Relaxed point defects in Pb3TiO5 (P21)

Each is one defect in a periodic cell, named by the atoms that it adds and removes. Nearby atoms may have rearranged, and its site needn't be the most stable one. Unless it was free, the lattice is the bulk crystal's, which may come from another functional.

Sn in place of one Ti atom (O80Pb48SnTi15), relaxed in r2SCAN:
144
Lattice="10.918 -10.5599 -0.0431 -10.918 -10.5599 0.0431 -10.2474 0 -11.236" pbc="T T T"
Pb -15.606 -10.638 -11.159
Pb -10.137 -10.642 -11.184
Pb -4.681 -10.639 -11.205
Pb -10.151 -0.1 -11.195
O -2.549 -9.467 -11.053
Sn -7.64 -18.281 -11.032
O -18.873 -9.646 -11.048
O -13.473 -9.461 -11.004
O -8.006 -9.47 -11.029
Ti -13.137 -7.686 -10.967
Ti -7.674 -7.694 -10.99
Ti -2.209 -7.692 -11.015
O -11.348 -17.877 -10.694
O -16.669 -7.313 -10.663
O -11.355 -7.326 -10.693
O -5.897 -7.323 -10.705
O -1.18 -12.119 -10.062
O -17.548 -12.151 -9.986
O -12.1 -12.111 -10.02
O -6.638 -12.123 -10.042
O -8.586 -6.972 -9.574
O -3.117 -6.971 -9.593
O -8.597 -17.498 -9.505
O -14.026 -6.959 -9.538
O 1.321 -11.104 -9.052
O -15.064 -11.094 -8.98
O -9.601 -11.088 -9.003
O -4.144 -11.089 -9.026
Pb -18.428 -10.473 -8.67
Pb -7.518 -10.452 -8.703
Pb -12.981 -10.445 -8.679
Pb -2.06 -10.448 -8.725
Pb 0.453 -13.059 -8.468
Pb -10.368 -18.325 -8.381
Pb -4.881 -18.326 -8.403
Pb -15.911 -13.065 -8.402
Pb -10.462 -13.051 -8.425
Pb -5 -13.054 -8.446
Pb -10.365 -7.769 -8.406
Pb -4.894 -7.775 -8.428
Pb -2.38 -15.711 -8.181
Pb -7.838 -5.169 -8.162
Pb -2.384 -5.163 -8.176
Pb -7.841 -15.711 -8.133
O -5.757 -5.812 -7.852
O -11.218 -16.354 -7.824
O -5.759 -16.365 -7.833
O -11.215 -5.796 -7.841
O -12.236 -12.246 -7.258
O -6.773 -12.248 -7.277
O -1.316 -12.245 -7.302
O -6.773 -1.694 -7.28
O -8.737 -17.373 -6.786
O -3.261 -17.375 -6.833
O -8.721 -6.831 -6.824
O -3.262 -6.83 -6.835
O -4.005 -12.591 -6.167
O 1.457 -12.598 -6.19
O -4.005 -2.032 -6.161
O -9.462 -12.595 -6.141
Ti -7.684 -12.963 -5.854
Ti -2.228 -12.963 -5.884
Ti -7.685 -2.413 -5.862
O -7.348 -14.737 -5.797
O -1.893 -14.738 -5.846
Ti -13.146 -12.966 -5.84
O -7.355 -4.19 -5.821
O -1.898 -4.183 -5.844
Pb -5.221 -15.907 -5.657
Pb -5.218 -5.357 -5.673
Pb -10.673 -5.34 -5.661
Pb 0.24 -5.349 -5.683
Pb -5.021 -10.63 -5.562
Pb 0.444 -10.633 -5.586
Pb -5.021 -0.069 -5.568
Pb -10.475 -10.634 -5.534
Ti -2.553 -18.241 -5.374
O -13.805 -9.457 -5.37
O -8.354 -9.456 -5.375
O -2.885 -9.464 -5.409
O 2.572 -9.461 -5.424
Ti -8.016 -7.682 -5.354
Ti -2.549 -7.689 -5.374
Ti 2.905 -7.685 -5.382
O -6.236 -17.872 -5.056
O -11.694 -7.302 -5.061
O -6.239 -7.313 -5.059
O -0.773 -7.316 -5.087
O -12.433 -12.109 -4.378
O -6.976 -12.096 -4.396
O -1.514 -12.105 -4.422
O 3.944 -12.112 -4.444
O -3.462 -17.527 -3.953
O -3.46 -6.964 -3.957
O 1.994 -6.97 -3.962
O -8.939 -6.939 -3.955
O -9.939 -11.091 -3.351
O -4.48 -11.083 -3.383
O 0.979 -11.086 -3.404
O 6.436 -11.084 -3.428
Pb -2.398 -10.445 -3.079
Pb 3.06 -10.45 -3.099
Pb -13.314 -10.447 -3.037
Pb -7.862 -10.445 -3.037
Pb 5.586 -13.051 -2.861
Pb -5.235 -18.334 -2.782
Pb 0.19 -18.307 -2.837
Pb -10.797 -13.059 -2.792
Pb -5.342 -13.051 -2.815
Pb 0.12 -13.053 -2.836
Pb -5.22 -7.777 -2.787
Pb 0.222 -7.774 -2.801
Pb 2.757 -15.693 -2.609
Pb 2.742 -5.166 -2.557
Pb -2.743 -15.715 -2.539
Pb -2.707 -5.161 -2.546
O -0.66 -16.342 -2.253
O -6.093 -16.369 -2.208
O -6.102 -5.825 -2.212
O -0.629 -5.803 -2.236
O 3.808 -12.26 -1.686
O -1.653 -12.248 -1.665
O -1.652 -1.694 -1.664
O -7.119 -12.259 -1.642
O 1.789 -17.315 -1.291
O -3.599 -17.392 -1.194
O -3.592 -6.819 -1.197
O 1.86 -6.833 -1.214
O 1.124 -12.608 -0.551
O 6.578 -12.603 -0.575
O -4.345 -12.594 -0.536
O 1.108 -2.063 -0.544
Ti 2.901 -12.985 -0.268
O 3.239 -14.763 -0.237
O -2.259 -14.742 -0.213
Ti -8.026 -12.98 -0.221
Ti -2.57 -12.964 -0.248
O -2.231 -4.191 -0.208
O 3.227 -4.196 -0.23
Ti -2.563 -2.416 -0.246
Pb -0.117 -15.892 -0.064
Pb -0.093 -5.359 -0.051
Pb 5.364 -5.358 -0.07
Pb -5.51 -5.315 -0.058

Sc in place of one Ti atom (O40Pb24ScTi7, charge -1), relaxed in r2SCAN:
72
Lattice="-0.6707 0 11.2791 10.5827 0 5.5965 -0.3353 10.5599 5.6396" pbc="T T T"
Pb 2.708 0.124 2.465
Pb -0.108 2.806 2.829
O 1.515 3.746 4.44
O 0.768 8.475 5.089
O 2.894 6.375 5.427
Pb 5.012 5.189 5.546
O 7.343 1.101 5.82
O 1.885 1.107 5.886
Ti 2.223 2.882 5.897
Ti 7.692 2.878 5.862
O 4.002 3.239 6.194
O 3.278 8.969 6.852
O 1.302 3.629 7.286
O 6.789 3.59 7.293
O 0.284 10.022 7.869
Pb 7.852 0.107 8.135
Pb 2.379 0.116 8.214
Pb 4.887 8.054 8.429
Pb -0.456 2.834 8.495
Pb 5.019 2.788 8.467
Pb 2.055 5.421 8.708
Pb 7.523 5.403 8.695
O 4.125 4.726 9.049
O 9.609 4.781 8.989
O 8.569 8.838 9.563
O 3.138 8.869 9.605
O 6.653 3.74 10.046
O 1.082 3.833 9.994
O 0.445 8.528 10.734
O 5.889 8.531 10.716
O 7.992 6.364 11.028
Ti 7.661 8.14 10.993
Ti 2.222 8.156 11.018
O 2.541 6.378 11.07
Pb 4.718 5.208 11.218
Pb 10.154 5.21 11.174
Pb -0.569 10.491 11.347
Pb 4.875 10.496 11.305
O 1.573 0.896 11.473
O 7.029 1.101 11.484
Sc 1.937 2.834 11.483
Ti 7.379 2.877 11.504
O 9.161 3.234 11.73
O 3.842 3.255 11.847
O 2.922 9.025 12.484
O 8.354 8.973 12.471
O 0.93 3.639 12.975
O 6.532 3.602 12.952
O -0.027 10.016 13.531
O 5.421 10.037 13.49
Pb 7.51 0.105 13.818
Pb 4.685 2.785 14.012
Pb 10.012 8.068 14.042
Pb 4.562 8.072 14.058
Pb 1.715 5.368 14.303
Pb 7.164 5.424 14.361
O 9.236 4.792 14.613
O 3.796 4.719 14.661
O 2.798 8.868 15.239
O 8.264 8.888 15.224
O 6.313 3.756 15.7
O 5.565 8.533 16.333
Ti 7.343 8.164 16.635
O 7.66 6.398 16.678
Ti 1.884 8.139 16.654
Pb 9.878 5.173 16.81
Pb -0.844 10.498 16.941
Pb 4.555 10.487 16.957
O 8.804 3.228 17.399
O 8.058 9.021 18.101
O 5.098 10.008 19.128
Pb 9.683 8.051 19.684

Sc in place of one Ti atom (O40Pb24ScTi7, charge +1, atomic moments summing to 1.7 μB), loosely relaxed in r2SCAN:
72
Lattice="-0.6707 0 11.2791 10.5827 0 5.5965 -0.3353 10.5599 5.6396" pbc="T T T"
Pb 2.697 0.011 2.434
Pb -0.11 2.823 2.825
O 1.527 3.724 4.423
O 2.881 6.342 5.378
Pb 5.033 5.158 5.598
Pb -0.223 10.433 5.684
O 1.886 1.094 5.868
O 7.389 1.098 5.863
Ti 2.223 2.871 5.899
Ti 7.701 2.879 5.874
O 3.996 3.221 6.22
O 3.282 8.941 6.832
O 1.283 3.619 7.277
O 6.78 3.61 7.289
O 0.283 9.992 7.888
Pb 2.383 0.108 8.164
Pb 7.858 0.113 8.172
Pb 4.941 8.072 8.437
Pb -0.471 2.833 8.489
Pb 5.034 2.767 8.474
Pb 2.079 5.402 8.688
Pb 7.526 5.397 8.714
O 9.59 4.75 9.021
O 4.117 4.685 9.06
O 3.168 8.949 9.571
O 8.645 8.877 9.588
O 1.067 3.851 9.993
O 6.648 3.74 10.055
O 0.466 8.558 10.698
O 5.93 8.567 10.674
O 2.555 6.423 10.992
O 7.993 6.384 11.021
Ti 2.234 8.194 10.986
Ti 7.695 8.163 10.991
Pb 4.723 5.217 11.206
Pb 10.134 5.211 11.203
Pb -0.581 10.507 11.321
Pb 4.918 10.53 11.311
O 7.033 1.091 11.47
Sc 1.908 2.911 11.513
Ti 7.365 2.871 11.511
O 1.504 0.952 11.644
O 9.138 3.233 11.761
O 3.798 3.289 11.899
O 2.94 9.027 12.463
O 8.394 8.996 12.473
O 6.488 3.582 12.962
O 0.881 3.772 12.967
O -0.033 10.022 13.502
O 5.435 10.034 13.491
Pb 7.523 0.106 13.791
Pb 4.662 2.776 14.021
Pb 4.577 8.073 14.043
Pb 9.987 8.01 14.073
Pb 1.746 5.364 14.389
Pb 7.144 5.392 14.384
O 9.216 4.793 14.605
O 3.801 4.7 14.698
O 2.797 8.853 15.214
O 8.257 8.859 15.225
O 6.282 3.713 15.693
O 0.121 8.491 16.344
O 5.559 8.536 16.316
O 7.603 6.365 16.638
Ti 1.895 8.123 16.624
Ti 7.324 8.145 16.63
Pb 9.863 5.195 16.809
Pb 4.584 10.497 16.92
O 8.807 3.244 17.412
O 8.052 8.979 18.105
O 5.106 10.01 19.098
Pb 9.703 8.061 19.655

Sc in place of one Ti atom (O40Pb24ScTi7, charge +3), loosely relaxed in r2SCAN:
72
Lattice="-0.6707 0 11.2791 10.5827 0 5.5965 -0.3353 10.5599 5.6396" pbc="T T T"
Pb 0.135 2.765 2.494
Pb 2.622 0.036 3.03
O 1.506 3.728 4.357
O 3.069 6.622 5.426
Pb 4.968 5.207 5.521
O 1.928 1.004 5.628
O 7.454 0.97 5.773
Ti 2.136 2.819 5.798
Ti 7.731 2.777 5.78
O 3.798 3.395 6.344
O 3.28 9.16 6.981
O 1.057 3.445 7.141
O 6.772 3.496 7.172
O 0.303 9.917 8.037
Pb 2.331 0.216 8.052
Pb 2.034 5.248 8.237
Pb 7.643 5.337 8.235
Pb 7.867 0.017 8.255
Pb 4.932 2.737 8.496
Pb 4.788 8.002 8.531
O 9.604 4.588 8.802
O 3.774 4.451 9.413
O 8.67 8.955 9.642
O 0.953 4.001 9.841
O 3.021 8.694 9.778
O 6.578 3.812 9.958
O 5.916 8.557 10.685
O 7.766 6.359 10.935
O 0.376 8.374 10.884
Pb 9.959 4.951 11.027
Ti 7.678 8.168 10.966
Pb 5.445 5.49 11.098
Sc 2.409 4.063 11.165
Ti 2.119 7.948 11.219
O 3.39 1.506 11.264
Pb -0.609 10.445 11.307
Pb 4.995 10.536 11.344
O 2.433 6.146 11.391
O 6.569 1.06 11.501
Ti 7.081 2.844 11.451
Pb 10.165 10.323 11.455
O 4.049 2.736 11.714
O 8.848 3.049 11.715
O 8.482 8.959 12.45
O 6.236 3.877 12.744
O 2.706 8.845 12.703
O 1.195 3.801 12.76
O 5.466 9.958 13.467
O -0.101 10.162 13.51
Pb 7.494 0.1 13.836
Pb 4.642 2.754 14.126
Pb -0.82 8.142 14.079
Pb 9.933 2.853 14.182
Pb 10.047 7.927 14.177
Pb 4.451 8.134 14.195
Pb 1.685 5.442 14.281
O 9.117 4.89 14.549
Pb 7.049 5.474 14.457
O 3.75 4.695 14.659
O 8.164 8.702 15.232
O 3 9.369 15.532
O 6.369 3.585 15.564
O 0.18 8.605 16.359
O 5.478 8.624 16.483
Pb 9.827 5.23 16.737
Ti 7.265 8.137 16.725
Ti 1.948 8.339 16.73
O 7.446 6.356 16.872
Pb 4.417 10.354 17.185
O 8.823 3.218 17.27
O 8.032 9.04 18.118
O 5.017 9.991 19.24

Sc in place of one Ti atom (O40Pb24ScTi7, atomic moments summing to 0.9 μB), loosely relaxed in r2SCAN:
72
Lattice="-0.6707 0 11.2791 10.5827 0 5.5965 -0.3353 10.5599 5.6396" pbc="T T T"
Pb 2.723 0.195 2.565
O 1.188 3.641 4.441
O 3.815 3.65 4.441
O 2.928 6.432 5.449
Pb -0.143 0.043 5.619
O 7.355 1.095 5.703
O 2.139 1.24 5.847
Ti 7.639 2.883 5.757
Ti 2.343 3.027 5.781
Pb 4.95 5.111 5.753
O 3.168 8.99 6.89
O 1.116 3.616 7.115
O 3.732 3.728 7.108
O 6.686 3.577 7.157
O 0.327 10.055 7.759
Pb 7.847 0.042 8.086
Pb 2.412 0.22 8.121
Pb 10.358 2.74 8.308
Pb 4.786 8.02 8.405
Pb -0.417 8.06 8.434
Pb 7.571 5.45 8.525
Pb 5.106 2.612 8.623
Pb 2.262 5.016 8.603
O 9.588 4.769 8.834
O 3.198 8.966 9.663
O 6.642 3.837 9.903
O 0.997 3.658 9.978
O 3.773 3.887 10.027
O 5.94 8.608 10.526
O 0.462 8.614 10.646
O 7.958 6.457 10.785
Ti 7.706 8.21 10.813
Ti 2.225 8.192 11.022
Pb 10.176 5.095 11.078
O 2.569 6.448 11.088
Pb -0.593 5.049 11.152
Pb 10.183 10.363 11.215
Pb 4.884 10.48 11.259
O 6.733 1.199 11.412
Ti 7.244 2.967 11.41
Sc 2.351 3.141 11.448
Pb 4.774 5.407 11.395
O 9.017 3.199 11.663
O 2.923 1.249 11.76
O 8.503 9.066 12.271
O 2.873 9.038 12.525
O 6.36 3.773 12.781
O 0.874 3.46 12.852
O 3.562 4.163 12.865
O 5.476 9.849 13.372
O 0.02 10.109 13.405
Pb 7.448 0.143 13.63
Pb 10.055 2.788 14.01
Pb 4.702 2.687 14.137
Pb 4.476 8.029 14.107
Pb 1.826 5.008 14.261
Pb 7.204 5.484 14.365
O 9.223 4.769 14.564
O 8.287 8.806 15.05
O 2.863 9.025 15.339
O 6.22 3.781 15.584
O 5.583 8.56 16.215
O 0.091 8.513 16.258
Ti 7.367 8.194 16.525
O 7.632 6.439 16.646
Ti 1.862 8.162 16.654
Pb 4.39 10.456 16.938
O 8.729 3.235 17.286
O 8.112 9.144 17.934
O 5.032 9.938 19.019
Pb 9.753 8.115 19.538
O 8.009 8.98 20.723

Sc in place of one Ti atom (O40Pb24ScTi7, charge +2, atomic moments summing to 0.8 μB), loosely relaxed in r2SCAN:
72
Lattice="-0.6707 0 11.2791 10.5827 0 5.5965 -0.3353 10.5599 5.6396" pbc="T T T"
Pb 0.168 2.787 2.539
O 1.595 3.685 4.362
O 0.717 8.409 5.185
Pb 4.987 5.252 5.605
O 2.937 6.387 5.654
Ti 7.748 2.76 5.821
O 7.486 0.971 5.887
O 1.869 1.085 5.878
Ti 2.183 2.875 5.877
O 3.906 3.341 6.362
O 3.218 9.102 6.847
O 6.789 3.509 7.2
O 1.159 3.681 7.175
O 0.314 9.918 8.013
Pb 2.343 0.105 8.168
Pb 7.877 0.039 8.278
Pb 7.677 5.308 8.34
Pb 2.129 5.432 8.299
Pb 4.894 8.08 8.386
Pb 2.367 10.539 8.436
Pb 4.968 2.726 8.477
O 9.634 4.573 8.894
O 3.814 4.435 9.476
O 3.062 8.703 9.628
O 8.642 8.946 9.645
O 0.898 4.208 9.852
O 6.619 3.821 9.954
O 5.897 8.496 10.728
O 0.459 8.399 10.849
O 7.85 6.362 10.957
Ti 7.678 8.157 10.982
Pb 10.041 5.122 11.075
Pb 5.367 5.478 11.076
Ti 2.22 8.013 11.127
O 2.649 1.951 11.218
Sc 2.305 4.141 11.194
Pb -0.56 10.434 11.331
O 2.568 6.23 11.392
Pb 10.157 10.263 11.409
Pb 4.945 10.463 11.385
O 6.932 1.139 11.477
Ti 7.223 2.91 11.467
O 3.754 2.57 11.712
O 8.958 3.281 11.847
O 8.495 8.976 12.45
O 2.92 9.027 12.477
O 6.101 3.77 12.693
O 1.143 3.947 12.805
O -0.069 10.014 13.51
O 5.469 9.967 13.528
Pb 7.488 0.125 13.752
Pb 10.015 2.931 14.144
Pb 4.494 8.033 14.11
Pb 4.659 2.78 14.223
Pb 10.059 7.934 14.153
Pb 7.005 5.443 14.446
Pb 1.703 5.476 14.395
O 9.059 4.879 14.583
O 3.789 4.743 14.73
O 8.187 8.677 15.217
O 2.695 8.834 15.259
O 6.356 3.511 15.567
O 5.477 8.436 16.38
Ti 1.844 8.134 16.719
Ti 7.241 8.069 16.674
Pb 9.754 5.292 16.763
O 7.425 6.273 16.764
Pb 4.483 10.448 16.947
O 8.828 3.237 17.31
O 7.972 8.951 18.12
O 5.049 10.031 19.168
Pb 9.673 8.05 19.673

Cr in place of one Ti atom (CrO40Pb24Ti7, charge +2), loosely relaxed in r2SCAN:
72
Lattice="-0.6707 0 11.2791 10.5827 0 5.5965 -0.3353 10.5599 5.6396" pbc="T T T"
Pb 2.706 0.101 2.623
Pb -0.131 2.759 2.848
O 1.57 3.681 4.365
O 0.746 8.494 5.102
O 2.875 6.358 5.44
Pb 5.056 5.228 5.651
O 1.913 1.086 5.833
O 7.417 1.073 5.848
Ti 7.726 2.845 5.891
Ti 2.25 2.858 5.874
O 4.026 3.234 6.156
O 3.223 9.056 6.827
O 1.344 3.579 7.314
O 6.777 3.56 7.284
O 0.302 10.017 7.886
Pb 2.389 0.085 8.167
Pb 7.846 0.111 8.217
Pb 4.992 2.769 8.44
Pb 4.909 8.108 8.405
Pb 2.126 5.451 8.592
Pb 7.52 5.361 8.66
O 9.58 4.68 9.035
O 4.169 4.778 8.968
O 3.135 8.944 9.593
O 8.615 8.897 9.604
O 6.606 3.743 10.045
O 1.318 3.72 10.14
O 0.449 8.516 10.72
O 5.889 8.482 10.705
O 2.608 6.401 10.925
O 7.997 6.367 11.032
Ti 7.67 8.143 10.987
Ti 2.232 8.165 10.997
Pb 4.729 5.31 11.116
Pb 10.096 5.229 11.184
Pb 10.163 10.359 11.316
Pb -0.566 10.477 11.322
Pb 4.908 10.47 11.34
O 1.676 1.341 11.352
O 7 1.104 11.461
Cr 1.924 2.945 11.476
Ti 7.296 2.881 11.513
O 3.54 3.256 11.658
O 9.075 3.266 11.853
O 8.415 9.036 12.431
O 2.948 8.986 12.473
O 1.102 3.531 12.802
O 6.33 3.591 12.903
O -0.035 10.013 13.493
O 5.443 10.023 13.519
Pb 7.511 0.119 13.77
Pb 10.074 2.765 13.95
Pb 4.57 8.061 14.084
Pb 10.034 8.054 14.081
Pb 4.722 2.794 14.286
Pb 7.201 5.369 14.308
Pb 1.787 5.444 14.498
O 9.288 4.712 14.673
O 3.865 4.791 14.731
O 2.761 8.835 15.238
O 8.226 8.838 15.21
O 6.343 3.693 15.685
O 5.547 8.509 16.382
Ti 7.323 8.136 16.64
O 7.67 6.346 16.676
Ti 1.854 8.153 16.668
Pb 9.737 5.25 16.83
Pb 4.546 10.49 16.948
O 8.818 3.258 17.492
O 8.04 8.995 18.095
O 5.084 10.064 19.134
Pb 9.689 8.056 19.658

Cr in place of one Ti atom (CrO40Pb24Ti7, charge -2, atomic moments summing to 3.2 μB), loosely relaxed in r2SCAN:
72
Lattice="-0.6707 0 11.2791 10.5827 0 5.5965 -0.3353 10.5599 5.6396" pbc="T T T"
Pb 2.647 0.177 2.372
Pb -0.063 2.772 2.838
O 1.531 3.766 4.461
O 0.745 8.439 5.047
O 2.915 6.383 5.428
Pb 5.026 5.191 5.575
O 7.363 1.078 5.766
O 1.895 1.118 5.868
Ti 2.238 2.887 5.915
Ti 7.716 2.854 5.874
O 4.019 3.233 6.21
O 3.253 8.991 6.813
O 6.806 3.513 7.323
O 1.324 3.583 7.336
O 0.179 10.09 7.77
Pb 7.867 0.115 8.083
Pb 2.362 0.127 8.256
Pb 4.86 8.051 8.409
Pb 4.997 2.805 8.508
Pb -0.352 2.755 8.639
Pb 7.535 5.371 8.688
Pb 2.013 5.364 8.821
O 9.625 4.747 8.989
O 4.139 4.769 9.04
O 8.548 8.818 9.532
O 3.171 8.901 9.605
O 1.128 3.731 10.142
O 6.633 3.74 10.056
O 5.873 8.53 10.691
O 0.454 8.603 10.698
O 7.99 6.339 10.977
Ti 7.641 8.113 10.961
Ti 2.226 8.219 11.008
O 2.523 6.438 11.093
Pb 10.157 5.168 11.184
Pb 4.693 5.306 11.219
O 1.46 0.856 11.257
Pb -0.53 5.054 11.284
Pb 4.866 10.507 11.284
Pb -0.57 10.535 11.355
O 6.994 1.105 11.494
Ti 7.372 2.884 11.514
Cr 2.005 2.633 11.683
O 9.157 3.205 11.694
O 3.741 3.469 11.925
O 8.289 8.921 12.463
O 2.942 9.071 12.472
O 0.981 3.632 12.967
O 6.529 3.605 12.961
O -0.031 10.004 13.528
O 5.417 10.075 13.482
Pb 7.484 0.128 13.809
Pb 4.6 2.812 13.941
Pb 4.584 8.095 14.046
Pb 10.019 8.11 14.016
Pb 1.735 5.375 14.278
Pb 7.249 5.398 14.421
O 9.313 4.718 14.678
O 3.808 4.752 14.707
O 2.788 8.864 15.212
O 8.274 8.921 15.211
O 6.351 3.776 15.745
O 5.554 8.565 16.308
Ti 1.864 8.134 16.627
Ti 7.34 8.196 16.619
O 7.643 6.445 16.669
Pb -0.91 10.501 16.83
Pb 4.541 10.5 16.96
O 8.838 3.171 17.436
O 8.056 9.056 18.087
O 5.076 10.013 19.115
Pb 9.66 8.026 19.642

Cr in place of one Ti atom (CrO40Pb24Ti7, charge -1, atomic moments summing to 2.6 μB), loosely relaxed in r2SCAN:
72
Lattice="-0.6707 0 11.2791 10.5827 0 5.5965 -0.3353 10.5599 5.6396" pbc="T T T"
Pb 2.743 0.174 2.491
Pb -0.063 2.788 2.779
O 1.554 3.731 4.398
O 2.901 6.392 5.381
Pb 5.028 5.188 5.543
O 7.351 1.104 5.817
O 1.893 1.104 5.853
Ti 2.228 2.879 5.883
Ti 7.687 2.882 5.867
O 4.005 3.235 6.195
O 3.28 8.989 6.852
O 1.302 3.589 7.293
O 6.778 3.593 7.296
O 0.315 10.049 7.871
Pb 7.867 0.119 8.14
Pb 2.379 0.123 8.17
Pb 4.891 8.052 8.422
Pb -0.487 2.812 8.499
Pb 5.014 2.758 8.459
Pb 7.527 5.383 8.713
Pb 2.011 5.366 8.751
O 9.611 4.735 8.985
O 4.068 4.649 9.112
O 3.159 8.842 9.61
O 8.601 8.87 9.558
O 6.628 3.728 10.057
O 0.978 3.797 10.063
O 0.456 8.536 10.714
O 5.926 8.529 10.709
O 8.035 6.38 11.019
Ti 2.228 8.148 11.017
Ti 7.702 8.158 10.986
O 2.518 6.363 11.099
Pb 10.153 5.191 11.168
Pb 4.648 5.125 11.28
Pb -0.563 10.494 11.318
Pb 4.893 10.488 11.288
O 7.036 1.081 11.458
Cr 1.915 2.884 11.507
Ti 7.366 2.862 11.507
O 1.639 1.055 11.582
O 9.145 3.232 11.729
O 3.725 3.152 11.98
O 8.404 9.019 12.448
O 2.928 9.025 12.477
O 0.93 3.717 12.851
O 6.483 3.547 12.952
O -0.031 10.029 13.504
O 5.444 10.031 13.475
Pb 7.508 0.106 13.787
Pb 10.037 8.084 14.032
Pb 4.654 2.716 14.086
Pb 4.57 8.081 14.076
Pb 1.758 5.396 14.308
Pb 7.168 5.418 14.354
O 9.229 4.78 14.595
O 3.822 4.716 14.66
O 2.803 8.914 15.237
O 8.261 8.876 15.198
O 6.308 3.767 15.711
O 5.547 8.567 16.317
O 0.123 8.543 16.377
O 7.571 6.403 16.633
Ti 1.9 8.161 16.649
Ti 7.321 8.169 16.613
Pb 9.909 5.149 16.814
Pb -0.82 10.547 16.968
Pb 4.539 10.521 16.963
O 8.799 3.225 17.4
O 8.063 9.002 18.089
O 5.091 10.013 19.131
Pb 9.687 8.063 19.667

Cr in place of one Ti atom (CrO40Pb24Ti7, charge +1, atomic moments summing to 0.9 μB), relaxed in r2SCAN:
72
Lattice="-0.6707 0 11.2791 10.5827 0 5.5965 -0.3353 10.5599 5.6396" pbc="T T T"
Pb 2.726 0.103 2.577
Pb -0.114 2.76 2.82
O 1.551 3.694 4.38
O 0.763 8.506 5.094
O 2.877 6.361 5.419
Pb 5.024 5.215 5.608
Pb -0.337 10.407 5.709
O 1.907 1.087 5.836
O 7.397 1.078 5.848
Ti 2.233 2.861 5.879
Ti 7.706 2.855 5.877
O 4.009 3.231 6.164
O 3.245 9.03 6.826
O 1.324 3.568 7.318
O 6.774 3.57 7.283
O 0.317 10.021 7.874
Pb 2.389 0.099 8.179
Pb 7.849 0.111 8.195
Pb -0.491 2.762 8.42
Pb 4.995 2.766 8.438
Pb 4.91 8.082 8.423
Pb 2.081 5.401 8.682
Pb 7.517 5.366 8.677
O 4.145 4.742 9.003
O 9.59 4.696 9.017
O 3.145 8.921 9.595
O 8.618 8.904 9.592
O 6.62 3.73 10.045
O 1.24 3.714 10.142
O 0.454 8.526 10.717
O 5.914 8.513 10.701
O 2.579 6.395 10.984
O 8.021 6.381 11.021
Ti 2.234 8.166 11.003
Ti 7.691 8.156 10.987
Pb 4.671 5.202 11.178
Pb 10.116 5.206 11.182
Pb -0.559 10.487 11.324
Pb 4.905 10.48 11.328
O 1.66 1.255 11.38
O 7.011 1.088 11.452
Cr 1.882 2.908 11.51
Ti 7.318 2.867 11.509
O 3.555 3.215 11.784
O 9.093 3.248 11.835
O 8.433 9.041 12.431
O 2.948 9 12.474
O 1.042 3.58 12.848
O 6.364 3.57 12.906
O -0.03 10.018 13.498
O 5.445 10.014 13.506
Pb 7.51 0.12 13.771
Pb 4.57 8.052 14.066
Pb 10.047 8.055 14.062
Pb 4.671 2.778 14.185
Pb 7.188 5.357 14.324
Pb 1.755 5.414 14.413
O 9.28 4.724 14.659
O 3.832 4.765 14.697
O 2.783 8.847 15.233
O 8.247 8.844 15.201
O 6.32 3.696 15.679
O 5.561 8.507 16.357
Ti 7.337 8.137 16.626
O 7.678 6.354 16.666
Ti 1.87 8.147 16.656
Pb 9.771 5.223 16.824
Pb 4.548 10.481 16.94
O 8.806 3.249 17.454
O 8.046 8.998 18.088
O 5.09 10.039 19.125
Pb 9.687 8.064 19.666
